Relaxed surfaces of HfP2S6 (R3)

Miller indices refer to the conventional cell with roughly a = 6.0 Å, c = 18.8 Å. A slab's termination, or an adsorbate's site, needn't be the most stable one. Unless it was free, the lattice is the bulk crystal's, which may come from another functional.

A (0001) slab (2 Hf, 4 P and 12 S atoms), relaxed in r2SCAN+rVV10 with the first 8 atoms held:
18
Lattice="6.0392 0 0 -3.0196 5.2301 0 0 0 24.5638" pbc="T T F"
P 3.02 1.743 10.214
S 1.959 0.116 10.76
S 4.96 1.639 10.76
S 2.14 3.476 10.76
S 0.854 1.746 13.804
S -1.934 3.617 13.804
S 1.08 5.097 13.804
P 0 0 14.348
S 4.11 0.132 7.469
S 1.079 1.605 7.469
S 3.87 3.493 7.469
P 3.02 1.743 8.029
Hf 0 0 9.127
Hf 0 3.487 15.455
P 0 0 16.538
S -0.858 1.745 17.101
S 1.938 3.614 17.101
S -1.079 5.101 17.101

A (0001) slab (3 Hf, 6 P and 18 S atoms), relaxed in r2SCAN+rVV10 with the first 9 atoms held:
27
Lattice="6.0392 0 0 -3.0196 5.2301 0 0 0 30.8678" pbc="T T F"
S 0.854 1.746 13.804
S -1.934 3.617 13.804
S 1.08 5.097 13.804
P 0 0 14.348
Hf 0 3.487 15.445
P 0 0 16.518
S -0.879 1.732 17.064
S 1.959 3.602 17.064
S -1.08 5.125 17.064
S 4.107 0.129 7.318
S 1.078 1.609 7.318
S 3.874 3.492 7.318
P 3.02 1.743 7.874
Hf 0 0 8.974
P 3.02 1.743 10.061
S 1.947 0.117 10.614
S 4.965 1.628 10.614
S 2.147 3.486 10.614
S 3.879 0.005 20.252
S 1.084 1.868 20.252
S 4.095 3.357 20.252
P 0 3.487 20.806
Hf 3.02 1.743 21.902
P 0 3.487 22.994
S 2.164 0.003 23.553
S 4.955 1.872 23.553
S 1.941 3.355 23.553
